Relaxed structures: Ti3In on amorphous ZrO2

The learned potential PET-MAD made the oxide and the electrode by melting and quenching. DFT then relaxed the atoms toward forces of 0.1 eV/Å.

A periodic stack of oxide and electrode (In15O84Ti46Zr42), relaxed in r2SCAN:
187
Lattice="10.5 0 0 0 10.5 0 0 0 25.2411" pbc="T T T"
Zr 6.776 8.452 0
Zr 8.017 1.804 0.261
Zr 4.216 10.48 0.293
Zr 3.752 3.389 0.672
O 7.149 10.485 0.774
O 7.611 3.813 0.865
O 10.364 4.912 1.017
O 1.93 2.588 1.097
O 6.083 6.624 1.106
Zr 9.844 6.834 1.118
O 9.879 2.427 1.237
O 5.04 8.892 1.226
O 2.387 10.273 1.257
O 4.742 1.604 1.6
O 8.27 8.325 1.599
O 2.552 7.434 1.658
O 3.966 4.881 2.022
O 0.037 10.441 1.987
Zr 4.412 7.13 2.237
Zr 8.467 10.091 2.434
O 7.828 1.723 2.508
Zr 8.839 3.82 2.568
Zr 1.035 1.775 2.664
O 8.692 5.897 2.714
O 0.119 7.697 2.814
Zr 1.748 8.901 2.793
Zr 5.806 1.277 3.393
O 3.685 8.632 3.569
O 6.77 9.954 3.577
O 2.749 2.719 3.656
O 10.452 3.116 3.724
O 5.762 3.257 3.918
Zr 3.969 4.365 4.024
O 1.552 0.35 4.138
O 5.012 6.198 4.081
Zr 9.165 7.172 4.197
O 9.271 9.385 4.421
O 8.236 4.014 4.598
O 4.343 0.535 4.695
O 2.366 5.249 4.824
O 7.421 7.595 5.077
O 1.483 8.395 5.08
O 6.897 1.328 5.306
O 10.206 5.975 5.347
Zr 2.869 1.762 5.502
Zr 3.609 9.157 5.483
Zr 7.45 9.845 5.599
Zr 10.066 3.828 5.723
Zr 6.757 3.25 5.849
Zr 5.723 6.86 5.925
Zr 0.396 10.192 5.857
O 4.307 3.243 6.024
O 0.839 2.135 6.197
Zr 1.675 6.429 6.18
O 3.627 7.23 6.214
O 5.591 8.963 6.308
O 9.073 0.227 6.542
O 2.48 10.466 6.6
O 6.125 5.09 6.815
O 8.579 3.31 7.025
O 0.89 4.638 7.114
Ti 4.062 2.951 7.936
Ti 1.358 2.934 8.039
Ti 6.185 8.94 8.274
Ti 8.728 10.275 8.346
In 0.62 8.613 8.388
Ti 2.884 0.518 8.461
In 6.114 1.178 8.537
Ti 6.127 5.572 8.719
In 8.44 7.226 8.679
Ti 8.389 2.964 8.93
In 4.003 7.786 9.459
In 3.151 4.791 9.772
Ti 10.464 1.115 9.989
Ti 1.314 6.851 10.514
In 0.222 4.1 10.59
Ti 2.609 2.083 10.701
Ti 5.868 3.174 10.656
Ti 7.834 5.289 10.737
Ti 9.586 8.805 10.835
Ti 4.766 0.011 10.899
Ti 7.755 0.293 10.886
Ti 6.622 8.191 10.933
In 1.941 9.812 10.947
Ti 5.02 5.61 11.586
In 8.555 2.741 11.973
Ti 3.472 7.89 12.341
Ti 9.745 6.223 12.403
Ti 10.287 0.366 12.627
Ti 4.124 3.26 12.842
Ti 6.099 1.114 12.924
Ti 2.016 5.536 12.906
Ti 0.805 8.079 12.872
In 7.031 6.579 13.113
Ti 8.301 9.08 13.136
Ti 3.381 0.254 13.404
In 1.109 2.87 13.447
Ti 6.532 3.916 13.611
Ti 5.43 8.95 13.743
Ti 4.522 5.894 14.243
Ti 8.912 1.475 14.614
Ti 9.091 4.346 14.551
Ti 2.791 8.262 14.88
Ti 0.192 6.315 15.227
In 10.166 9.084 15.238
Ti 6.058 1.776 15.403
Ti 3.589 2.664 15.419
In 1.446 0.715 15.489
Ti 7.832 6.846 15.558
In 7.241 9.792 15.921
In 2.683 5.317 16.18
Ti 0.352 3.437 16.59
Ti 5.923 4.525 16.59
In 5.152 7.543 16.607
Ti 8.184 2.777 16.812
Ti 4.045 10.251 16.774
Ti 8.894 5.311 17.224
Ti 9.73 0.449 17.411
Ti 1.621 8.627 17.419
Ti 8.991 8.246 17.629
Ti 4.849 2.224 17.758
Ti 2.137 1.531 18.091
O 1.105 3.323 18.481
O 5.246 4.15 18.452
O 2.031 7.098 18.486
O 2.822 9.878 18.454
O 8.354 1.65 18.572
O 9.58 6.559 18.688
O 0.489 0.734 18.912
Zr 0.835 5.428 18.964
O 7.739 8.52 19.023
Zr 7.09 10.467 18.97
O 3.391 2.355 19.331
Zr 3.736 7.917 19.431
O 5.871 1.676 19.455
Zr 6.99 3.44 19.526
Zr 9.969 2.55 19.582
Zr 4.177 0.408 19.958
Zr 3.847 4.215 20.059
O 4.623 6.245 20.155
Zr 8.383 7.111 20.343
O 10.172 4.436 20.453
O 7.425 5.308 20.471
Zr 0.598 9.877 20.55
O 2.169 5.188 20.593
O 1.997 8.359 20.747
O 7.675 0.094 21.139
O 8.262 2.744 21.098
O 9.722 8.458 21.094
O 2.359 0.368 21.153
O 5.46 3.893 21.22
O 4.367 9.005 21.235
O 10.335 1.258 21.255
O 6.686 7.786 21.327
Zr 5.843 6.08 21.939
O 4.84 1.062 21.97
O 3.169 3.352 22.141
Zr 8.989 4.327 22.196
O 8.961 6.371 22.228
Zr 6.187 9.658 22.162
Zr 2.843 8.35 22.576
Zr 8.952 0.865 22.669
Zr 2.156 5.222 22.744
O 3.794 6.523 22.671
Zr 2.724 1.458 22.765
O 0.18 9.835 22.892
Zr 5.562 2.767 22.992
O 7.049 4.527 23.046
O 1.27 7.121 23.007
O 0.302 4.579 23.182
Zr 9.713 7.962 23.211
O 7.953 9.141 23.444
O 7.013 1.541 23.627
O 9.192 2.813 23.785
O 6.122 6.927 23.786
O 2.712 9.942 23.942
O 1.181 1.652 24.014
O 5.354 9.571 24.036
O 4.092 1.803 24.338
O 5.184 4.079 24.615
O 2.423 4.351 24.605
O 9.37 0.479 24.747
O 8.496 6.698 24.827
Zr 0.485 3.451 24.941
Zr 6.806 5.353 24.993
Zr 0.759 10.284 25
O 0.148 8.329 25.133

A periodic stack of oxide and electrode (In15O84Ti46Zr42), relaxed in r2SCAN:
187
Lattice="10.5 0 0 0 10.5 0 0 0 24.9433" pbc="T T T"
O 9.332 4.1 0.066
Zr 8.081 2.344 0.161
Zr 3.07 5.343 0.312
O 0.78 1.033 0.444
O 4.123 3.374 0.356
O 4.741 6.753 0.535
O 8.647 0.521 0.848
O 6.142 1.625 0.767
O 6.856 4.238 0.837
Zr 2.339 2.296 0.873
O 6.805 9.026 1.317
O 8.036 6.577 1.356
O 2.457 7.234 1.417
O 1.963 4.096 1.761
O 9.502 8.89 1.829
O 3.715 1.238 1.943
Zr 5.421 3.444 2.005
Zr 8.906 4.772 2.047
Zr 5.592 10.489 2.072
Zr 10.158 0.474 2.219
O 8.739 2.636 2.177
O 0.01 5.902 2.21
O 4.208 5.038 2.434
Zr 0.634 7.686 2.736
O 4.081 9.173 2.682
O 1.279 9.717 2.7
O 1.231 1.821 2.826
Zr 4.024 7.047 3.011
Zr 7.703 8.173 3.03
O 6.088 6.881 3.132
O 5.995 2.043 3.357
O 7.331 4.453 3.472
Zr 2.75 0.376 3.629
Zr 1.573 3.653 3.705
O 6.77 9.854 3.661
O 9.275 0.792 4.008
O 10.053 3.884 4.048
O 2.084 7.046 4.035
O 9.551 7.873 4.133
O 3.21 2.513 4.241
Zr 8.063 2.492 4.258
Zr 6.39 5.744 4.898
O 4.304 0.171 4.996
O 4.326 6.449 5.022
O 7.12 7.797 5.195
O 1.514 0.184 5.332
Zr 4.901 2.222 5.465
O 5.682 4.004 5.515
O 6.866 1.291 5.56
O 1.722 4.298 5.739
O 8.323 5.535 5.757
Zr 6.446 9.757 5.806
Zr 10.106 0.585 6
Ti 10.114 4.489 6.038
Zr 2.422 6.393 6.021
O 9.24 2.557 6.085
Zr 9.034 7.416 6.114
O 0.275 6.348 6.151
O 8.621 9.609 6.337
Zr 2.985 10.262 6.9
O 3.392 1.951 6.955
O 2.413 8.12 7.048
O 4.831 9.283 6.978
Ti 2.005 3.285 7.509
Ti 9.872 2.594 8.067
In 6.909 1.681 8.188
Ti 8.3 9.595 8.338
In 3.833 5.311 8.594
In 6.882 7.087 8.63
In 8.547 4.816 8.729
In 0.527 10.347 8.709
Ti 4.272 1.955 8.798
Ti 5.309 9.514 8.783
Ti 2.44 7.926 8.941
In 9.962 7.446 9.352
Ti 0.864 4.799 9.687
Ti 6.084 3.96 9.981
Ti 2.99 0.044 10.163
Ti 8.691 1.012 10.29
Ti 1.019 2.159 10.306
Ti 3.325 3.573 10.723
Ti 5.085 7.1 10.732
Ti 5.796 0.607 10.807
Ti 7.541 8.844 11.101
Ti 9.293 3.648 11.255
Ti 7.552 6.014 11.34
Ti 0.001 9.525 11.451
In 2.498 6.543 11.611
Ti 3.969 9.215 12.124
In 10.201 6.397 12.163
Ti 4.094 1.6 12.55
In 6.886 2.584 12.471
Ti 1.274 3.963 12.455
In 5.077 4.851 12.613
Ti 1.567 0.838 12.724
Ti 9.408 1.283 12.696
Ti 6.864 10.264 13.281
Ti 6.248 7.534 13.482
Ti 8.851 8.293 13.723
Ti 8.556 4.636 13.793
In 1.586 8.565 13.872
Ti 3.536 6.508 14.441
Ti 3.054 3.504 14.547
Ti 0.228 2.864 14.623
Ti 4.559 9.206 14.727
Ti 10.378 0.078 14.872
Ti 0.492 5.722 14.944
Ti 2.75 0.888 14.976
In 8.106 1.718 15.188
Ti 5.318 1.381 15.31
In 5.677 4.506 15.503
Ti 7.747 6.571 15.674
Ti 7.063 9.49 16.117
In 9.967 8.238 16.354
Ti 8.692 4.083 16.499
Ti 2.568 5.157 16.659
Ti 5.141 7.408 16.702
Ti 2.292 7.845 16.732
Ti 3.759 2.68 17.211
Ti 4.391 10.031 17.197
In 1.508 0.233 17.337
Ti 0.761 3.122 17.282
Ti 0.043 5.928 17.854
Zr 6.717 1.412 18.048
O 7.567 3.423 18.079
O 7.665 10.039 18.123
O 3.791 4.596 18.185
O 1.949 6.56 18.282
O 5.84 6.693 18.387
Zr 5.844 4.726 18.735
O 5.095 2.583 18.792
O 5.207 10.463 19.037
O 8.429 7.802 19.244
Zr 6.385 8.534 19.201
O 0.614 3.151 19.307
Zr 2.177 4.586 19.446
O 0.846 9.835 19.47
Zr 9.015 3.53 19.554
O 10.034 5.461 19.682
Zr 9.315 9.588 19.734
O 9.279 1.405 19.778
Zr 2.861 8.994 19.77
Zr 1.088 1.362 20.239
O 7.434 4.893 20.187
O 2.917 2.767 20.419
Zr 4.622 1.438 20.493
O 4.617 8.204 20.485
O 2.87 0.271 20.728
O 6.797 2.159 20.664
O 4.926 5.072 20.737
O 7.588 9.956 20.867
Zr 8.712 6.555 20.951
O 6.905 7.429 21.214
O 2.168 7.738 21.221
O 9.91 8.174 21.23
O 2.213 5.144 21.444
O 10.294 0.28 21.689
O 8.89 3.451 21.705
Zr 3.833 6.564 21.849
Zr 8.284 1.249 21.914
Zr 6.448 3.98 21.886
O 5.211 0.216 22.197
O 1.03 2.487 22.178
O 4.727 2.705 22.237
Zr 6.354 8.957 22.395
Zr 2.882 3.511 22.485
O 10.071 5.974 22.657
Zr 0.758 7.738 22.747
O 4.665 7.934 23.142
Zr 10.235 3.964 23.223
O 7.127 5.29 23.15
O 6.919 2.418 23.334
O 4.118 5.072 23.339
Zr 0.901 0.564 23.428
O 7.567 10.361 23.43
O 9.494 1.871 23.639
O 2.12 9.407 23.559
O 2.886 1.589 23.828
O 2.328 6.806 23.814
Zr 5.048 1.335 23.895
O 7.333 7.829 23.871
O 10.2 9.075 23.908
O 1.665 4.035 24.173
Zr 3.479 8.444 24.75
Zr 6.63 6.197 24.882
Zr 8.454 9.174 24.918
O 4.692 10.07 24.939

A periodic stack of oxide and electrode (In15O84Ti46Zr42), relaxed in r2SCAN:
187
Lattice="10.5 0 0 0 10.5 0 0 0 25.2507" pbc="T T T"
O 4.764 2.547 0.016
Zr 7.26 5.753 0.322
Zr 9.112 9.041 0.292
O 5.134 9.045 0.428
O 2.818 0.462 0.457
Zr 10.2 4.17 0.609
Zr 3.868 7.414 0.56
O 8.785 2.494 0.72
O 1.36 2.769 0.747
Zr 6.636 2.369 1.043
O 2.181 8.364 1.132
O 0.254 10.496 1.134
O 7.646 7.782 1.16
O 5.475 6.412 1.355
O 5.568 0.779 1.66
O 1.107 5.143 1.686
O 10.087 7.932 1.741
O 6.552 4.295 1.781
O 8.144 10.233 1.77
O 3.54 3.894 1.86
O 8.768 5.41 1.86
Zr 6.252 9.427 2.133
Zr 2.225 10.204 2.277
Zr 9.519 1.242 2.395
Zr 1.209 6.989 2.48
O 3.324 6.702 2.689
O 10.073 3.301 2.824
Zr 4.775 5.118 2.842
Zr 1.917 3.109 2.877
O 7.596 2.12 3.026
Zr 8.591 7.272 3.103
O 4.094 9.386 3.094
O 3.291 1.406 3.223
O 0.956 1.178 3.253
Zr 8.088 4.087 3.352
O 6.631 8.037 3.577
O 1.643 8.746 3.843
O 10.404 6.533 3.96
O 5.797 3.864 4.09
O 6.366 0.061 4.218
O 9.246 0.745 4.375
O 2.669 4.111 4.413
O 7.838 5.811 4.387
Zr 3.55 7.754 4.534
Zr 4.347 0.475 4.651
O 4.662 6.043 4.839
O 8.88 8.397 4.824
Zr 7.587 1.488 5.205
Zr 0.594 0.904 5.416
O 8.174 3.447 5.384
O 2.014 6.734 5.451
Zr 6.859 8.782 5.482
O 4.757 8.987 5.614
Zr 0.154 7.706 5.745
O 5.041 2.03 5.875
Zr 4.9 4.207 5.864
O 2.68 0.415 5.958
O 0.699 2.867 5.966
Zr 1.47 4.773 6.128
Zr 8.027 5.278 6.443
O 0.172 9.666 6.432
O 7.575 10.415 6.545
O 10.078 5.742 6.6
O 7.181 7.26 6.79
O 3.22 3.881 7.037
Ti 3.405 1.847 7.241
O 6.252 4.677 7.258
Ti 9.208 10.376 7.61
Ti 0.34 2.316 7.881
Ti 1.605 10.242 7.85
In 2.275 7.121 8.361
Ti 7.658 7.852 8.546
Ti 9.973 5.382 8.771
In 4.558 9.867 8.817
Ti 2.481 4.216 8.855
Ti 6.969 5.211 9.313
In 10.359 8.236 9.274
In 8.378 2.603 9.422
Ti 2.619 1.39 9.726
In 5.259 2.566 9.754
Ti 7.111 0.006 10.095
Ti 10.385 0.464 10.072
Ti 3.811 6.414 10.574
Ti 2.335 9.255 10.562
In 0.582 3.208 10.7
Ti 5.814 8.191 10.807
Ti 8.387 7.033 10.947
Ti 1.297 6.092 11.218
Ti 3.332 3.778 11.486
Ti 8.627 4.511 11.707
Ti 4.697 0.162 11.821
Ti 5.935 5.351 11.813
Ti 6.752 2.332 12.167
In 10.408 9.132 12.241
Ti 1.821 1.015 12.349
Ti 9.375 1.579 12.612
Ti 7.379 9.657 12.636
Ti 3.331 8.364 12.711
Ti 3.327 5.646 13.248
Ti 0.772 4.197 13.296
Ti 5.747 7.547 13.566
Ti 8.511 6.847 13.652
In 3.993 2.482 13.934
In 0.948 7.106 14.031
Ti 5.867 4.867 14.254
In 8.472 3.718 14.488
In 7.311 1.076 14.79
Ti 1.782 9.835 14.833
Ti 9.537 9.589 14.883
Ti 4.647 10.213 14.859
In 0.567 1.897 14.989
Ti 3.67 7.633 15.296
Ti 7.238 8.793 15.388
In 2.228 4.604 15.739
In 10.059 5.459 16.188
Ti 5.991 3.085 16.334
Ti 7.254 5.527 16.636
Ti 3.095 1.904 16.819
Ti 4.561 5.489 16.815
Ti 1.396 7.568 17.01
Ti 3.042 9.666 17.083
Ti 5.699 8.04 17.23
Ti 0.342 10.478 17.321
In 9.041 8.038 17.356
Ti 7.975 0.183 17.534
Ti 5.33 0.647 17.604
Ti 8.502 3.184 17.841
O 9.566 1.509 17.879
O 4.502 9.369 18.371
O 7.885 5.128 18.479
O 2.705 2.658 18.612
O 4.004 5.572 18.736
O 0.106 4.333 18.932
O 1.721 6.799 18.945
Zr 2.073 4.579 18.989
O 5.875 7.48 19.213
Zr 3.628 7.656 19.248
Zr 5.991 5.406 19.453
O 7.697 0.34 19.564
Zr 2.686 0.846 19.57
O 5.053 0.872 19.684
Zr 0.506 8.467 19.68
O 8.489 2.935 19.829
Zr 6.146 9.43 19.877
Zr 9.729 1.023 19.983
Zr 9.184 5.196 20.151
Zr 6.616 2.175 20.302
O 2.312 9.308 20.352
O 5.423 3.747 20.494
O 1.087 1.794 20.714
O 9.948 6.928 20.929
O 10.111 9.703 20.958
O 2.275 4.604 21.075
O 7.397 5.442 21.104
O 4.606 8.694 21.114
O 7.269 8.791 21.487
O 4.879 6.143 21.607
O 8.694 1.049 21.944
O 9.954 4.487 21.915
Zr 1.126 3.279 22.203
O 6.891 2.723 22.257
O 1.767 7.303 22.293
Zr 2.885 9.103 22.379
Zr 8.885 9.577 22.54
Zr 6.128 4.603 22.557
Zr 3.243 5.865 22.759
Zr 10.476 6.319 22.92
Zr 5.906 8.239 22.953
O 4.267 4.154 23.239
O 4.638 10.101 23.168
O 1.555 10.236 23.234
O 2.34 2.311 23.565
O 1.419 4.907 23.602
O 3.909 7.723 23.65
Zr 8.28 2.119 23.667
O 9.894 8.134 23.739
O 6.425 6.406 23.812
O 10.303 2.69 23.854
O 7.44 9.023 24.015
O 9.431 0.241 24.251
O 7.173 3.947 24.464
Zr 0.965 1.018 24.62
O 6.8 1.149 24.628
O 9.386 5.58 24.619
Zr 4.725 0.508 24.932
Zr 3.142 3.66 24.992
O 3.308 5.702 24.974
